Relaxed structures from a DFT study of the ligand transfer O* + COCl2 → O-COCl* + Cl*, which hands Cl to a top Ga atom (originally bonded to 3 O) on bare β-Ga2O3(010)

They can include metastable forms and reference structures, such as a clean host or a free molecule. Learned potentials proposed many of the starting structures, and made any amorphous part.

A slab (CCl2Ga48O73), relaxed in r2SCAN+rVV10 with the first 40 atoms held:
124
Lattice="11.595 0 0 -2.9132 11.8541 0 0 0 25" pbc="T T F"
O 1.456 0.069 6.014
O 7.253 0.069 6.014
O 1.499 3.641 6.036
O 7.296 3.641 6.036
O 4.134 3.983 6
O 9.931 3.983 6
O -1.263 7.878 6.001
O 4.535 7.878 6.001
O 1.372 8.219 6.035
O 7.17 8.219 6.035
O 1.416 11.791 6.014
O 7.213 11.791 6.014
Ga 1.415 1.8 6.404
Ga 7.213 1.8 6.404
Ga -0.049 4.481 6.366
Ga 5.748 4.481 6.366
Ga 2.92 7.38 6.366
Ga 8.718 7.38 6.366
Ga 1.456 10.06 6.404
Ga 7.253 10.06 6.404
Ga 4.34 0.983 7.488
Ga 10.137 0.983 7.488
Ga 3.006 4.064 7.471
Ga 8.803 4.064 7.471
Ga -0.135 7.796 7.471
Ga 5.663 7.796 7.471
Ga -1.469 10.877 7.488
Ga 4.329 10.877 7.488
O 0.099 5.854 7.574
O 5.896 5.854 7.574
O 2.772 6.006 7.574
O 8.57 6.006 7.574
O 0.068 2.008 7.723
O 5.866 2.008 7.723
O 2.818 2.07 7.684
O 8.616 2.07 7.684
O 0.053 9.79 7.684
O 5.85 9.79 7.684
O 2.803 9.852 7.723
O 8.6 9.852 7.723
O 1.496 0.001 9.089
O 4.291 0.002 9.086
O 10.09 0.015 9.108
O 1.559 3.879 9.126
O 7.355 3.876 9.129
O 4.184 4.071 9.061
O 9.98 4.073 9.053
O -1.314 7.793 9.058
O 4.482 7.789 9.06
O 1.311 7.983 9.127
O 7.104 7.984 9.124
O 4.378 11.851 9.09
Ga 1.324 1.908 9.245
Ga 7.126 1.904 9.249
Ga 0.004 4.92 9.193
Ga 5.803 4.919 9.196
Ga 2.863 6.937 9.195
Ga 8.66 6.946 9.191
Ga 1.545 9.951 9.241
Ga 7.341 9.962 9.241
Ga 8.797 4.028 10.544
Ga -0.133 7.836 10.55
Ga 5.667 7.829 10.549
Ga 4.322 1.013 10.594
Ga 10.116 1.011 10.645
Ga 2.999 4.02 10.554
Ga 4.348 10.843 10.602
Ga -1.452 10.857 10.604
O 0.143 1.857 10.735
O 5.944 1.853 10.745
O 8.562 2.05 10.676
O 2.769 2.054 10.664
O 0.046 5.934 10.7
O 2.843 5.93 10.71
O 5.826 5.923 10.713
O 8.617 5.937 10.7
O 0.101 9.809 10.677
O 5.904 9.8 10.675
O 2.726 9.997 10.735
O 8.534 9.984 10.729
O 10.056 3.961 12.035
O 1.514 3.87 12.1
O 4.264 3.908 12.087
O 7.305 3.855 12.119
O -1.392 7.927 12.076
O 4.407 7.942 12.075
O 1.357 7.996 12.107
O 7.155 7.987 12.115
O 10.037 0.045 12.249
O 4.216 0.083 12.215
O -1.378 11.78 12.235
O 4.447 11.768 12.223
Ga 1.277 1.881 12.334
Ga 7.139 1.863 12.336
Ga 5.79 4.941 12.314
Ga -0.01 4.952 12.3
Ga 2.881 6.915 12.305
Ga 8.68 6.894 12.311
Ga 1.543 9.993 12.317
Ga 7.355 9.969 12.306
Ga 4.361 1.484 13.392
Ga 2.903 4.14 13.39
Ga 8.741 4.111 13.372
Ga -0.041 7.718 13.387
Ga 5.749 7.716 13.39
Ga -1.51 10.381 13.412
Ga 4.282 10.401 13.433
Ga 10.164 1.303 13.593
O 8.641 2.283 13.74
O 5.989 1.906 13.807
O 0.151 2.009 13.773
O 2.818 2.305 13.776
O 8.67 5.842 13.781
O 2.875 5.87 13.782
O 0.006 5.989 13.783
O 5.792 5.989 13.79
O 5.826 9.543 13.805
O 0.035 9.554 13.773
O 2.664 9.898 13.787
O 8.477 9.859 13.787
O 10.081 0.096 15.303
Cl 7.539 0.01 15.743
C 6.293 11.418 15.926
Cl 6.592 10.224 17.09

A slab (CCl2Ga48O73), relaxed in r2SCAN+rVV10 with the first 40 atoms held:
124
Lattice="11.595 0 0 -2.9132 11.8541 0 0 0 25" pbc="T T F"
O 1.456 0.069 6.014
O 7.253 0.069 6.014
O 1.499 3.641 6.036
O 7.296 3.641 6.036
O 4.134 3.983 6
O 9.931 3.983 6
O -1.263 7.878 6.001
O 4.535 7.878 6.001
O 1.372 8.219 6.035
O 7.17 8.219 6.035
O 1.416 11.791 6.014
O 7.213 11.791 6.014
Ga 1.415 1.8 6.404
Ga 7.213 1.8 6.404
Ga -0.049 4.481 6.366
Ga 5.748 4.481 6.366
Ga 2.92 7.38 6.366
Ga 8.718 7.38 6.366
Ga 1.456 10.06 6.404
Ga 7.253 10.06 6.404
Ga 4.34 0.983 7.488
Ga 10.137 0.983 7.488
Ga 3.006 4.064 7.471
Ga 8.803 4.064 7.471
Ga -0.135 7.796 7.471
Ga 5.663 7.796 7.471
Ga -1.469 10.877 7.488
Ga 4.329 10.877 7.488
O 0.099 5.854 7.574
O 5.896 5.854 7.574
O 2.772 6.006 7.574
O 8.57 6.006 7.574
O 0.068 2.008 7.723
O 5.866 2.008 7.723
O 2.818 2.07 7.684
O 8.616 2.07 7.684
O 0.053 9.79 7.684
O 5.85 9.79 7.684
O 2.803 9.852 7.723
O 8.6 9.852 7.723
O 1.494 0 9.09
O 4.291 0.003 9.087
O 10.09 0.014 9.104
O 1.558 3.878 9.128
O 7.357 3.876 9.124
O 4.186 4.07 9.059
O 9.984 4.072 9.051
O -1.313 7.794 9.058
O 4.48 7.787 9.058
O 1.313 7.984 9.129
O 7.104 7.985 9.123
O 4.377 11.85 9.094
Ga 1.324 1.906 9.248
Ga 7.126 1.903 9.246
Ga 0.006 4.921 9.193
Ga 5.805 4.92 9.193
Ga 2.863 6.934 9.196
Ga 8.66 6.948 9.19
Ga 1.548 9.953 9.244
Ga 7.34 9.961 9.245
Ga 3.003 4.015 10.55
Ga 8.799 4.028 10.538
Ga -0.132 7.84 10.549
Ga 5.663 7.832 10.547
Ga 4.32 1.012 10.597
Ga 10.116 1.012 10.635
Ga 4.349 10.849 10.613
Ga -1.454 10.852 10.605
O 0.143 1.857 10.742
O 5.944 1.853 10.743
O 2.77 2.055 10.662
O 8.562 2.052 10.671
O 0.047 5.937 10.7
O 2.834 5.923 10.709
O 5.826 5.925 10.708
O 8.623 5.937 10.697
O 0.103 9.81 10.677
O 5.899 9.8 10.673
O 2.727 10.002 10.74
O 8.529 9.987 10.737
O 10.06 3.96 12.034
O 1.501 3.857 12.119
O 4.259 3.908 12.082
O 7.302 3.863 12.103
O -1.391 7.932 12.074
O 4.404 7.927 12.069
O 1.36 7.998 12.112
O 7.159 7.985 12.112
O 10.026 0.048 12.235
O 4.224 0.086 12.222
O -1.365 11.784 12.229
O 4.443 11.773 12.241
Ga 1.273 1.873 12.346
Ga 7.134 1.871 12.329
Ga 5.784 4.941 12.306
Ga -0.01 4.959 12.301
Ga 2.878 6.908 12.305
Ga 8.682 6.9 12.304
Ga 1.548 9.995 12.323
Ga 7.346 9.971 12.326
Ga 4.371 1.482 13.403
Ga 2.903 4.134 13.391
Ga 8.734 4.126 13.357
Ga -0.043 7.726 13.388
Ga 5.75 7.706 13.383
Ga -1.51 10.399 13.421
Ga 4.294 10.397 13.448
Ga 10.152 1.303 13.572
O 8.636 2.304 13.725
O 0.156 1.947 13.808
O 5.996 1.929 13.807
O 2.823 2.301 13.781
O 2.871 5.865 13.783
O 8.67 5.852 13.779
O 0.002 5.996 13.784
O 5.79 5.98 13.786
O 5.832 9.531 13.772
O 0.035 9.562 13.772
O 2.668 9.906 13.797
O 8.473 9.902 13.803
O 9.496 0.233 15.271
C 8.619 0.554 16.023
Cl 4.23 11.521 16.108
Cl 8.695 1.884 17.08

A slab (CCl2Ga48O73), relaxed in r2SCAN+rVV10 with the first 40 atoms held:
124
Lattice="11.595 0 0 -2.9132 11.8541 0 0 0 25" pbc="T T F"
O 1.456 0.069 6.014
O 7.253 0.069 6.014
O 1.499 3.641 6.036
O 7.296 3.641 6.036
O 4.134 3.983 6
O 9.931 3.983 6
O -1.263 7.878 6.001
O 4.535 7.878 6.001
O 1.372 8.219 6.035
O 7.17 8.219 6.035
O 1.416 11.791 6.014
O 7.213 11.791 6.014
Ga 1.415 1.8 6.404
Ga 7.213 1.8 6.404
Ga -0.049 4.481 6.366
Ga 5.748 4.481 6.366
Ga 2.92 7.38 6.366
Ga 8.718 7.38 6.366
Ga 1.456 10.06 6.404
Ga 7.253 10.06 6.404
Ga 4.34 0.983 7.488
Ga 10.137 0.983 7.488
Ga 3.006 4.064 7.471
Ga 8.803 4.064 7.471
Ga -0.135 7.796 7.471
Ga 5.663 7.796 7.471
Ga -1.469 10.877 7.488
Ga 4.329 10.877 7.488
O 0.099 5.854 7.574
O 5.896 5.854 7.574
O 2.772 6.006 7.574
O 8.57 6.006 7.574
O 0.068 2.008 7.723
O 5.866 2.008 7.723
O 2.818 2.07 7.684
O 8.616 2.07 7.684
O 0.053 9.79 7.684
O 5.85 9.79 7.684
O 2.803 9.852 7.723
O 8.6 9.852 7.723
O 4.291 0.008 9.09
O 10.088 0.011 9.099
O 1.562 3.878 9.122
O 7.355 3.874 9.129
O 4.184 4.069 9.06
O 9.981 4.069 9.055
O -1.314 7.791 9.055
O 4.483 7.793 9.06
O 1.311 7.986 9.127
O 7.105 7.984 9.123
O -1.42 11.848 9.1
O 4.379 11.853 9.09
Ga 1.328 1.903 9.241
Ga 7.124 1.905 9.247
Ga 0.007 4.916 9.192
Ga 5.803 4.918 9.194
Ga 2.864 6.943 9.193
Ga 8.661 6.944 9.191
Ga 1.542 9.956 9.246
Ga 7.342 9.958 9.237
Ga 8.799 4.024 10.547
Ga -0.133 7.834 10.547
Ga 4.32 1.013 10.605
Ga 10.122 1.012 10.623
Ga 2.999 4.03 10.552
Ga 5.667 7.83 10.55
Ga 4.346 10.849 10.603
Ga -1.452 10.851 10.627
O 5.946 1.849 10.744
O 0.142 1.871 10.728
O 8.566 2.049 10.678
O 2.766 2.056 10.671
O 0.047 5.929 10.699
O 2.843 5.938 10.708
O 5.824 5.923 10.709
O 8.616 5.93 10.697
O 0.102 9.811 10.677
O 5.903 9.806 10.675
O 2.724 10.006 10.741
O 8.528 9.991 10.726
O 1.521 3.884 12.098
O 4.264 3.917 12.076
O 7.307 3.856 12.115
O 10.053 3.954 12.055
O -1.394 7.911 12.052
O 4.402 7.947 12.077
O 1.356 8.001 12.111
O 7.145 7.978 12.098
O 4.213 0.085 12.228
O 10.048 0.062 12.241
O -1.382 11.804 12.246
O 4.455 11.767 12.231
Ga 1.31 1.898 12.314
Ga 7.13 1.861 12.334
Ga 5.789 4.941 12.308
Ga -0.011 4.958 12.306
Ga 2.875 6.917 12.308
Ga 8.676 6.899 12.301
Ga 1.535 9.994 12.329
Ga 7.351 9.967 12.292
Ga 4.374 1.47 13.423
Ga 2.916 4.143 13.391
Ga 8.723 4.128 13.382
Ga -0.062 7.735 13.377
Ga 5.75 7.712 13.387
Ga 4.291 10.373 13.414
Ga 10.178 1.397 13.497
Ga -1.491 10.497 13.52
O 8.489 9.838 13.743
O 5.996 1.932 13.803
O 0.171 2.043 13.755
O 2.83 2.309 13.773
O 8.635 2.293 13.761
O 2.877 5.873 13.784
O 8.661 5.859 13.783
O -0.001 6.006 13.781
O 5.791 5.985 13.786
O 5.838 9.543 13.79
O 0.028 9.568 13.754
O 2.67 9.911 13.797
O -1.901 11.412 15.51
Cl 10.057 0.066 15.82
C 8.652 10.99 15.914
Cl 8.452 9.579 16.844

A slab (CCl2Ga48O73), relaxed in r2SCAN+rVV10 with the first 40 atoms held:
124
Lattice="11.595 0 0 -2.9132 11.8541 0 0 0 25" pbc="T T F"
O 1.456 0.069 6.014
O 7.253 0.069 6.014
O 1.499 3.641 6.036
O 7.296 3.641 6.036
O 4.134 3.983 6
O 9.931 3.983 6
O -1.263 7.878 6.001
O 4.535 7.878 6.001
O 1.372 8.219 6.035
O 7.17 8.219 6.035
O 1.416 11.791 6.014
O 7.213 11.791 6.014
Ga 1.415 1.8 6.404
Ga 7.213 1.8 6.404
Ga -0.049 4.481 6.366
Ga 5.748 4.481 6.366
Ga 2.92 7.38 6.366
Ga 8.718 7.38 6.366
Ga 1.456 10.06 6.404
Ga 7.253 10.06 6.404
Ga 4.34 0.983 7.488
Ga 10.137 0.983 7.488
Ga 3.006 4.064 7.471
Ga 8.803 4.064 7.471
Ga -0.135 7.796 7.471
Ga 5.663 7.796 7.471
Ga -1.469 10.877 7.488
Ga 4.329 10.877 7.488
O 0.099 5.854 7.574
O 5.896 5.854 7.574
O 2.772 6.006 7.574
O 8.57 6.006 7.574
O 0.068 2.008 7.723
O 5.866 2.008 7.723
O 2.818 2.07 7.684
O 8.616 2.07 7.684
O 0.053 9.79 7.684
O 5.85 9.79 7.684
O 2.803 9.852 7.723
O 8.6 9.852 7.723
O 4.182 4.076 9.043
O 9.99 4.078 9.048
O -1.351 7.806 9.025
O 4.459 7.798 9.044
O 4.295 0.012 9.112
O 10.094 0.027 9.12
O 1.548 3.868 9.139
O 7.369 3.878 9.107
O 1.295 7.993 9.141
O 7.085 7.996 9.107
O 4.366 11.818 9.132
O -1.41 11.851 9.087
Ga 7.147 1.883 9.244
Ga 0.009 4.921 9.198
Ga 5.809 4.904 9.185
Ga 2.852 6.935 9.196
Ga 8.622 6.948 9.179
Ga 1.561 9.968 9.202
Ga 7.316 9.976 9.241
Ga 1.322 1.901 9.266
Ga 3.008 4.001 10.539
Ga 8.802 4.037 10.534
Ga -0.202 7.82 10.491
Ga 5.649 7.835 10.527
Ga 4.336 1.036 10.642
O 2.783 2.049 10.646
Ga -1.49 10.882 10.61
Ga 10.103 1.004 10.682
O 5.952 1.878 10.724
O 8.571 2.062 10.655
O 2.797 5.912 10.694
O 5.847 5.937 10.676
O 0.071 5.959 10.702
O 8.665 5.961 10.692
O 0.073 9.791 10.654
O 5.892 9.796 10.669
O 2.722 9.98 10.735
O 8.524 9.984 10.731
Ga 4.349 10.841 10.696
O 0.16 1.795 10.78
O 4.26 3.965 12.022
O 10.082 3.995 12.014
O 4.41 7.875 12.04
O 1.493 3.826 12.143
O 7.322 3.924 12.057
O -1.335 7.948 12.076
O 7.185 7.978 12.092
Ga 1.389 9.991 12.103
O 4.291 0.011 12.237
O 1.502 8.065 12.249
O -1.317 11.768 12.243
O 9.983 0.014 12.282
Ga 7.079 1.958 12.327
Ga 0.018 4.96 12.307
Ga 5.788 4.964 12.286
Ga 2.927 6.828 12.313
Ga 8.71 6.917 12.304
Ga 7.376 9.939 12.33
O 4.375 11.825 12.293
Ga 1.251 1.857 12.419
Ga 8.753 4.159 13.341
Ga 5.746 7.711 13.347
Ga 2.959 4.051 13.377
Ga 0.018 7.73 13.38
Ga -1.46 10.415 13.46
O 8.616 2.352 13.636
Ga 4.361 1.232 13.656
Ga 10.068 1.249 13.691
O 5.916 2.037 13.742
O 2.829 2.224 13.717
O 5.851 9.519 13.677
O 0.149 9.608 13.737
O 2.887 5.787 13.786
O 8.715 5.88 13.777
O 0.04 6.011 13.783
O 5.812 5.993 13.772
O 8.544 9.834 13.791
Ga 4.779 10.947 13.826
O 0.108 1.845 13.862
O 3.011 10.484 14.427
O 4.324 0 15.206
C 2.218 10.923 15.316
Cl 8.874 0.091 15.448
Cl 2.242 10.088 16.835

A slab (CCl2Ga48O73), relaxed in r2SCAN+rVV10 with the first 40 atoms held:
124
Lattice="11.595 0 0 -2.9132 11.8541 0 0 0 25" pbc="T T F"
O 1.456 0.069 6.014
O 7.253 0.069 6.014
O 1.499 3.641 6.036
O 7.296 3.641 6.036
O 4.134 3.983 6
O 9.931 3.983 6
O -1.263 7.878 6.001
O 4.535 7.878 6.001
O 1.372 8.219 6.035
O 7.17 8.219 6.035
O 1.416 11.791 6.014
O 7.213 11.791 6.014
Ga 1.415 1.8 6.404
Ga 7.213 1.8 6.404
Ga -0.049 4.481 6.366
Ga 5.748 4.481 6.366
Ga 2.92 7.38 6.366
Ga 8.718 7.38 6.366
Ga 1.456 10.06 6.404
Ga 7.253 10.06 6.404
Ga 4.34 0.983 7.488
Ga 10.137 0.983 7.488
Ga 3.006 4.064 7.471
Ga 8.803 4.064 7.471
Ga -0.135 7.796 7.471
Ga 5.663 7.796 7.471
Ga -1.469 10.877 7.488
Ga 4.329 10.877 7.488
O 0.099 5.854 7.574
O 5.896 5.854 7.574
O 2.772 6.006 7.574
O 8.57 6.006 7.574
O 0.068 2.008 7.723
O 5.866 2.008 7.723
O 2.818 2.07 7.684
O 8.616 2.07 7.684
O 0.053 9.79 7.684
O 5.85 9.79 7.684
O 2.803 9.852 7.723
O 8.6 9.852 7.723
O 4.491 7.77 9.037
O 1.49 0.015 9.061
O 4.273 0.013 9.098
O 10.089 0.049 9.133
O 1.55 3.877 9.145
O 7.379 3.872 9.137
O 4.176 4.068 9.055
O 9.975 4.081 9.082
O -1.297 7.788 9.082
O 1.325 7.975 9.092
O 7.108 7.981 9.11
O 4.371 11.827 9.127
Ga 1.305 1.913 9.24
Ga 7.142 1.883 9.211
Ga 0.001 4.933 9.204
Ga 5.809 4.889 9.182
Ga 2.875 6.932 9.187
Ga 8.668 6.953 9.2
Ga 1.538 9.963 9.228
Ga 7.313 9.984 9.231
Ga 5.682 7.787 10.513
Ga -0.047 7.85 10.529
Ga -1.483 10.816 10.527
Ga 4.306 0.97 10.645
Ga 3.012 4.031 10.562
Ga 8.805 4.06 10.59
O 0.082 9.787 10.62
O 5.879 9.784 10.641
Ga 10.118 1.041 10.707
O 0.155 1.859 10.738
O 5.891 1.906 10.657
O 2.765 2.033 10.707
O 8.536 2.058 10.713
O -0.005 5.948 10.727
O 2.8 5.927 10.69
O 5.925 5.889 10.688
O 8.505 9.949 10.717
O 2.702 9.992 10.709
Ga 4.327 10.829 10.691
O 8.695 5.998 10.752
O 4.291 3.979 12.048
O 4.448 7.826 11.964
O 1.315 7.951 12.038
Ga 7.069 1.852 12.146
O 1.551 3.851 12.128
O 10.059 3.969 12.1
O 7.159 8.022 12.135
O 9.956 0.014 12.226
O 7.409 3.876 12.178
Ga 7.172 9.963 12.237
O -1.322 11.657 12.163
O 4.314 0.078 12.305
Ga 1.396 1.836 12.272
Ga 0.033 4.921 12.305
Ga 5.837 4.96 12.324
Ga 2.891 6.929 12.29
Ga 8.685 6.992 12.34
O -1.461 8.191 12.3
O 4.369 11.802 12.277
Ga 1.658 9.962 12.355
Ga -1.448 10.085 13.178
Ga 2.974 4.148 13.401
Ga 8.796 4.281 13.434
Ga 5.673 7.772 13.382
Ga 4.495 1.475 13.509
Ga 0.058 7.707 13.451
O 2.903 9.54 13.579
O 0.299 1.795 13.711
O 6.094 2.148 13.674
O 5.825 9.596 13.681
Ga 10.932 0.328 13.772
O 2.955 2.329 13.809
O 2.836 5.884 13.764
O -0.043 5.977 13.771
O 5.804 6.034 13.775
O 8.68 5.993 13.838
O 0.15 9.536 13.829
O 8.464 10.343 13.797
Ga 4.281 10.649 13.817
O 8.925 2.554 14.201
O 9.844 0.854 15.295
C 9.309 1.975 15.258
Cl 4.02 11.698 15.687
Cl 9.061 2.797 16.752

A slab (CCl2Ga48O73), relaxed in r2SCAN+rVV10 with the first 40 atoms held:
124
Lattice="11.595 0 0 -2.9132 11.8541 0 0 0 25" pbc="T T F"
O 1.456 0.069 6.014
O 7.253 0.069 6.014
O 1.499 3.641 6.036
O 7.296 3.641 6.036
O 4.134 3.983 6
O 9.931 3.983 6
O -1.263 7.878 6.001
O 4.535 7.878 6.001
O 1.372 8.219 6.035
O 7.17 8.219 6.035
O 1.416 11.791 6.014
O 7.213 11.791 6.014
Ga 1.415 1.8 6.404
Ga 7.213 1.8 6.404
Ga -0.049 4.481 6.366
Ga 5.748 4.481 6.366
Ga 2.92 7.38 6.366
Ga 8.718 7.38 6.366
Ga 1.456 10.06 6.404
Ga 7.253 10.06 6.404
Ga 4.34 0.983 7.488
Ga 10.137 0.983 7.488
Ga 3.006 4.064 7.471
Ga 8.803 4.064 7.471
Ga -0.135 7.796 7.471
Ga 5.663 7.796 7.471
Ga -1.469 10.877 7.488
Ga 4.329 10.877 7.488
O 0.099 5.854 7.574
O 5.896 5.854 7.574
O 2.772 6.006 7.574
O 8.57 6.006 7.574
O 0.068 2.008 7.723
O 5.866 2.008 7.723
O 2.818 2.07 7.684
O 8.616 2.07 7.684
O 0.053 9.79 7.684
O 5.85 9.79 7.684
O 2.803 9.852 7.723
O 8.6 9.852 7.723
O 4.189 4.066 9.048
O 9.993 4.084 9.047
O -1.329 7.799 9.034
O 4.46 7.782 9.04
O 4.292 0.006 9.092
O 10.093 0.024 9.123
O 1.553 3.873 9.145
O 7.369 3.871 9.111
O 1.322 7.991 9.137
O 7.09 7.988 9.108
O -1.445 11.845 9.11
O 4.384 11.843 9.106
Ga 7.131 1.894 9.246
Ga 0.012 4.934 9.202
Ga 5.813 4.898 9.18
Ga 2.85 6.917 9.203
Ga 8.65 6.954 9.175
Ga 7.33 9.972 9.203
Ga 1.324 1.897 9.266
Ga 1.54 9.963 9.268
Ga 3.022 3.988 10.542
Ga 8.808 4.04 10.53
Ga 5.644 7.794 10.504
Ga -0.15 7.883 10.515
Ga 4.316 0.989 10.62
O 2.783 2.054 10.648
O 0.07 9.804 10.613
O 5.877 9.798 10.632
Ga -1.463 10.827 10.627
Ga 10.11 1.009 10.678
O 5.939 1.85 10.74
O 8.578 2.067 10.661
O 2.833 5.894 10.713
O 5.825 5.903 10.689
O 0.079 5.986 10.691
O 8.642 5.954 10.68
O 8.508 9.974 10.734
Ga 4.345 10.895 10.669
O 0.132 1.859 10.768
O 2.731 10.054 10.774
O 10.072 4.028 12.017
O 4.438 7.881 12.02
O 4.243 3.897 12.099
O 7.309 3.917 12.063
O -1.342 7.962 12.07
O 7.206 7.979 12.064
Ga 7.18 9.943 12.123
O 1.444 3.847 12.172
O 1.483 8.068 12.164
O -1.432 11.819 12.245
O 7.421 0.006 12.251
O 4.207 0.07 12.28
Ga 7.138 1.936 12.322
Ga 5.771 4.946 12.306
Ga -0.011 5.027 12.3
Ga 2.918 6.879 12.311
Ga 8.735 6.914 12.278
O 7.174 11.846 12.279
Ga 1.133 1.915 12.425
Ga 1.828 10.013 12.481
Ga 8.744 4.178 13.34
Ga 5.767 7.723 13.332
Ga 4.36 1.541 13.391
Ga 2.874 4.12 13.405
Ga 0.031 7.79 13.35
O 8.618 2.374 13.633
O 5.976 9.553 13.62
Ga -1.139 10.742 13.622
Ga 9.994 1.194 13.731
O 5.973 2.022 13.775
O 2.767 2.28 13.786
O 2.892 5.848 13.793
O 8.695 5.901 13.772
O 5.809 6.007 13.771
O 0.034 6.067 13.777
O 0.226 9.614 13.777
Ga 4.566 10.764 13.756
O 0.042 1.806 13.896
O 8.768 9.625 13.903
O 2.974 10.023 13.904
C 8.842 9.986 15.126
Cl 8.738 0.039 15.364
O -1.91 10.863 15.449
Cl 7.899 9.212 16.303
